Relaxed crystal structures

Ce2NiN3 (Immm), relaxed in r2SCAN:
{"group": "Immm", "cell": {"a": 3.44, "b": 3.792, "c": 12.136}, "sites": [["Ce", "4i", 0, 0, 0.3558], ["Ni", "2a", 0, 0, 0], ["N", "2d", 0.5, 0, 0.5], ["N", "4i", 0, 0, 0.1639]]}

Ni2Sc3B2N3 (I4/mmm), relaxed in r2SCAN:
{"group": "I4/mmm", "cell": {"a": 3.275, "c": 19.27}, "sites": [["Sc", "2a", 0, 0, 0], ["Sc", "4e", 0, 0, 0.3833], ["Ni", "4d", 0, 0.5, 0.25], ["B", "4e", 0, 0, 0.1856], ["N", "4e", 0, 0, 0.1107], ["N", "2b", 0, 0, 0.5]]}

NiSc4BN4 (P4/nmm), relaxed in r2SCAN:
{"group": "P4/nmm", "origin": 2, "cell": {"a": 3.228, "c": 20.843}, "sites": [["Ni", "2a", 0.75, 0.25, 0], ["B", "2c", 0.25, 0.25, 0.0602], ["N", "2c", 0.25, 0.25, 0.1296], ["Sc", "2c", 0.25, 0.25, 0.2339], ["N", "2c", 0.25, 0.25, 0.3394], ["Sc", "2c", 0.25, 0.25, 0.4467], ["N", "2c", 0.25, 0.25, 0.5537], ["Sc", "2c", 0.25, 0.25, 0.66], ["N", "2c", 0.25, 0.25, 0.7688], ["Sc", "2c", 0.25, 0.25, 0.8751]]}

Be5NiN3 (P-6m2), relaxed in r2SCAN:
{"group": "P-6m2", "cell": {"a": 2.741, "c": 10.308}, "sites": [["Ni", "1c", "1/3", "2/3", 0], ["Be", "2i", "2/3", "1/3", 0.1859], ["N", "2g", 0, 0, 0.2627], ["Be", "2h", "1/3", "2/3", 0.3362], ["Be", "1b", 0, 0, 0.5], ["N", "1d", "1/3", "2/3", 0.5]]}

Be5NiN3 (P-6m2), relaxed in r2SCAN:
{"group": "P-6m2", "cell": {"a": 2.732, "c": 10.99}, "sites": [["Ni", "1e", "2/3", "1/3", 0], ["Be", "2i", "2/3", "1/3", 0.2064], ["N", "2g", 0, 0, 0.276], ["Be", "2h", "1/3", "2/3", 0.346], ["Be", "1b", 0, 0, 0.5], ["N", "1d", "1/3", "2/3", 0.5]]}

NiTi5N3 (P4/mmm), relaxed in r2SCAN:
{"group": "P4/mmm", "cell": {"a": 2.999, "c": 11.35}, "sites": [["Ni", "1a", 0, 0, 0], ["Ti", "2h", 0.5, 0.5, 0.132], ["N", "2h", 0.5, 0.5, 0.3113], ["Ti", "2g", 0, 0, 0.3202], ["Ti", "1d", 0.5, 0.5, 0.5], ["N", "1b", 0, 0, 0.5]]}

NiTi4BN4 (P4/nmm), relaxed in r2SCAN:
{"group": "P4/nmm", "origin": 2, "cell": {"a": 3.073, "c": 19.894}, "sites": [["Ni", "2a", 0.75, 0.25, 0], ["B", "2c", 0.25, 0.25, 0.0646], ["N", "2c", 0.25, 0.25, 0.1375], ["Ti", "2c", 0.25, 0.25, 0.2384], ["N", "2c", 0.25, 0.25, 0.3423], ["Ti", "2c", 0.25, 0.25, 0.4471], ["N", "2c", 0.25, 0.25, 0.5524], ["Ti", "2c", 0.25, 0.25, 0.6573], ["N", "2c", 0.25, 0.25, 0.7649], ["Ti", "2c", 0.25, 0.25, 0.8769]]}
